Relaxed crystal structures

Sc3N2 (C2/m), relaxed in r2SCAN:
{"group": "C2/m", "cell": {"a": 13.877, "b": 3.202, "c": 6.477, "beta": 103.53}, "sites": [["Sc", "2a", 0, 0, 0], ["Sc", "4i", 0.3341, 0, 0.6507], ["Sc", "4i", 0.3379, 0, 0.1865], ["Sc", "2c", 0, 0, 0.5], ["N", "4i", 0.1677, 0, 0.5862], ["N", "4i", 0.4993, 0, 0.2469]]}
